Relaxed surfaces of Zr5Sn3 (P63/mcm)

Miller indices refer to the conventional cell with roughly a = 8.3 Å, c = 5.7 Å. A slab's termination, or an adsorbate's site, needn't be the most stable one. Unless it was free, the lattice is the bulk crystal's, which may come from another functional.

A (0001) slab (12 Sn and 20 Zr atoms), relaxed in LDA:
32
Lattice="8.3765 0 0 -4.1882 7.2542 0 0 0 26.3563" pbc="T T F"
Zr 4.188 2.418 7.636
Sn 1.61 2.887 8.746
Sn -2.493 4.416 8.746
Sn 0.883 7.205 8.746
Zr 1.995 0.02 9.173
Zr 7.362 1.718 9.173
Zr 3.208 5.517 9.173
Zr 0 4.836 10.168
Zr 4.188 2.418 10.313
Zr 6.32 0.012 11.721
Zr 1.038 1.775 11.721
Zr 5.206 5.468 11.721
Sn -1.625 2.884 11.789
Sn 2.503 4.404 11.789
Sn -0.877 7.22 11.789
Zr 4.188 2.418 13.133
Zr 0 4.836 13.223
Sn 5.066 0.035 14.567
Zr -1.018 1.787 14.636
Sn 1.685 2.85 14.567
Sn 5.814 4.37 14.567
Zr 3.15 5.479 14.636
Zr -2.132 7.243 14.636
Zr 0 4.836 16.043
Zr 4.188 2.418 16.188
Zr 0.98 1.737 17.183
Zr -3.174 5.537 17.183
Zr 2.194 7.235 17.183
Sn 3.305 0.049 17.611
Sn 6.681 2.838 17.611
Sn 2.578 4.367 17.611
Zr 0 4.836 18.721

A (0001) slab (12 Sn and 20 Zr atoms), relaxed in LDA with the first 16 atoms held:
32
Lattice="8.3765 0 0 -4.1882 7.2542 0 0 0 24.9367" pbc="T T F"
Zr 2.072 0 10.339
Sn 5.097 0 10.339
Zr -1.036 1.794 10.339
Sn 1.64 2.84 10.339
Sn -2.548 4.414 10.339
Zr 3.152 5.46 10.339
Zr 4.188 2.418 11.759
Zr 0 4.836 11.759
Sn 3.28 0 13.178
Zr 6.305 0 13.178
Zr 1.036 1.794 13.178
Sn -1.64 2.84 13.178
Sn 2.548 4.414 13.178
Zr -3.152 5.46 13.178
Zr 4.188 2.418 14.598
Zr 0 4.836 14.598
Sn 3.276 0 7.371
Sn -1.638 2.838 7.371
Sn 2.55 4.417 7.371
Zr 6.337 0 7.715
Zr 1.02 1.766 7.715
Zr -3.169 5.488 7.715
Zr 4.188 2.418 8.72
Zr 0 4.836 8.72
Zr 2.062 0 15.804
Zr -1.031 1.786 15.804
Zr 3.157 5.469 15.804
Sn 5.093 0 16.169
Sn 1.642 2.843 16.169
Sn -2.547 4.411 16.169
Zr 4.188 2.418 17.33
Zr 0 4.836 17.33

A (10-12) slab (24 Sn and 40 Zr atoms), relaxed in LDA:
64
Lattice="8.3765 0 0 0 15.58 0 0 0 25.0016" pbc="T T F"
Sn 6.743 4.063 7.537
Sn 5.822 11.853 7.537
Zr 0.045 6.344 8.108
Zr 4.143 14.134 8.108
Sn 3.229 1.376 8.262
Sn 0.959 9.166 8.262
Zr 0.694 2.764 8.617
Zr 3.494 10.554 8.617
Zr 6.209 1.541 8.75
Zr 6.356 9.331 8.75
Zr 4.104 4.1 8.881
Zr 0.085 11.89 8.881
Sn 5.784 6.552 9.325
Sn 6.78 14.342 9.325
Zr 3.119 7.599 9.428
Zr 1.069 15.389 9.428
Sn 1.632 5.148 10.154
Sn 2.556 12.938 10.154
Zr 7.306 4.231 10.634
Zr 5.258 12.021 10.634
Zr 8.315 7.565 10.662
Zr 4.25 15.355 10.662
Zr 2.098 2.493 11.225
Sn 5.056 2.571 11.218
Zr 2.09 10.283 11.225
Sn 7.508 10.361 11.218
Zr 4.193 5.371 11.574
Zr 8.372 13.161 11.574
Zr 7.463 1.014 11.694
Zr 5.102 8.804 11.694
Sn 2.47 7.635 12.286
Sn 1.718 15.425 12.286
Sn 6.658 6.363 12.715
Sn 5.907 14.153 12.715
Zr 0.914 5.194 13.308
Zr 3.275 12.984 13.308
Zr 4.184 0.837 13.428
Zr 0.005 8.627 13.428
Sn 3.32 3.637 13.783
Zr 6.278 3.715 13.777
Sn 0.868 11.427 13.783
Zr 6.286 11.505 13.777
Zr 4.127 6.433 14.34
Zr 0.062 14.223 14.34
Zr 1.07 1.977 14.367
Zr 3.118 9.767 14.367
Sn 6.745 1.06 14.847
Sn 5.82 8.85 14.847
Zr 7.307 6.399 15.573
Zr 5.258 14.189 15.573
Sn 1.596 7.446 15.676
Sn 2.592 15.236 15.676
Zr 4.273 2.108 16.121
Zr 8.292 9.898 16.121
Zr 2.168 4.667 16.251
Zr 2.021 12.457 16.251
Zr 7.683 3.445 16.385
Zr 4.882 11.235 16.385
Sn 5.147 4.832 16.739
Sn 7.417 12.622 16.739
Zr 4.233 7.654 16.894
Zr 8.331 15.444 16.894
Sn 1.634 2.145 17.464
Sn 2.555 9.935 17.464

A (10-10) slab (12 Sn and 20 Zr atoms), relaxed in LDA:
32
Lattice="5.6781 0 0 0 8.3765 0 0 0 27.9346" pbc="T T F"
Sn 1.42 2.545 7.45
Sn 4.259 5.832 7.45
Zr 0 0 7.942
Zr 2.839 0 7.942
Zr 4.259 3.172 8.57
Zr 1.42 5.205 8.57
Sn 4.259 0.925 10.337
Zr 1.42 2.125 10.349
Zr 4.259 6.252 10.349
Sn 1.42 7.452 10.337
Zr 4.259 3.164 12.131
Zr 1.42 5.212 12.131
Zr 0 0 12.752
Zr 2.839 0 12.752
Sn 1.42 2.549 13.182
Sn 4.259 5.827 13.182
Sn 4.259 1.639 14.752
Sn 1.42 6.737 14.752
Zr 0 4.188 15.182
Zr 2.839 4.188 15.182
Zr 1.42 1.024 15.804
Zr 4.259 7.352 15.804
Zr 4.259 2.063 17.586
Sn 1.42 3.264 17.597
Sn 4.259 5.113 17.597
Zr 1.42 6.313 17.586
Zr 1.42 1.017 19.364
Zr 4.259 7.36 19.364
Zr 0 4.188 19.992
Zr 2.839 4.188 19.992
Sn 4.259 1.644 20.485
Sn 1.42 6.733 20.485

A (11-22) slab (30 Sn and 50 Zr atoms), relaxed in LDA:
80
Lattice="10.1196 0 0 0 14.5084 0 0 0 25.7304" pbc="T T F"
Sn 6.578 0 7.481
Sn 5.99 4.406 7.812
Sn 5.99 10.102 7.812
Zr 1.703 1.836 7.91
Zr 1.703 12.673 7.91
Zr 8.071 2.421 8.068
Zr 8.071 12.087 8.068
Sn 0.205 4.406 8.207
Zr 3.107 4.719 8.177
Zr 3.107 9.789 8.177
Sn 0.205 10.103 8.207
Zr 5.784 7.254 8.421
Sn 9.702 0 8.63
Zr 4.793 1.81 8.83
Zr 4.793 12.698 8.83
Zr 0.323 7.254 8.87
Sn 3.156 7.254 9.708
Zr 8.132 5.429 9.897
Zr 8.132 9.08 9.897
Zr 2.293 0 10.436
Zr 9.836 2.395 10.405
Sn 2.658 2.876 10.392
Sn 2.658 11.632 10.392
Zr 9.836 12.113 10.405
Zr 7.219 0 10.475
Zr 4.766 4.892 10.522
Zr 4.766 9.616 10.522
Sn 6.915 2.835 10.738
Sn 6.915 11.673 10.738
Zr 1.349 5.443 11.125
Zr 1.349 9.066 11.125
Sn 6.358 7.254 11.281
Sn 9.873 0 12.125
Zr 4.75 1.764 12.318
Zr 4.75 12.744 12.318
Sn 9.257 4.374 12.572
Sn 9.257 10.135 12.572
Zr 9.028 7.254 12.781
Zr 1.312 2.385 12.865
Zr 6.372 4.799 12.865
Zr 3.716 7.254 12.949
Zr 6.372 9.709 12.865
Zr 1.312 12.124 12.865
Sn 3.487 4.374 13.159
Sn 3.487 10.135 13.159
Zr 7.994 1.764 13.412
Zr 7.994 12.744 13.412
Sn 2.871 0 13.606
Sn 6.386 7.254 14.45
Zr 1.275 5.443 14.606
Zr 1.275 9.066 14.606
Sn 5.829 2.835 14.992
Sn 5.829 11.673 14.992
Zr 7.978 4.892 15.208
Zr 7.978 9.616 15.208
Zr 0.332 0 15.295
Zr 5.525 0 15.255
Zr 2.908 2.395 15.325
Sn 10.086 2.876 15.338
Sn 10.086 11.632 15.338
Zr 2.908 12.113 15.325
Zr 4.612 5.429 15.834
Zr 4.612 9.08 15.834
Sn 9.588 7.254 16.022
Zr 7.951 1.81 16.9
Zr 2.302 7.254 16.861
Zr 7.951 12.698 16.9
Sn 3.042 0 17.1
Zr 6.96 7.254 17.31
Sn 2.419 4.406 17.523
Sn 2.419 10.103 17.523
Zr 9.637 4.719 17.554
Zr 9.637 9.789 17.554
Zr 4.674 2.421 17.662
Zr 4.674 12.087 17.662
Zr 0.921 1.836 17.82
Zr 0.921 12.673 17.82
Sn 6.754 4.406 17.919
Sn 6.754 10.102 17.919
Sn 6.166 0 18.249
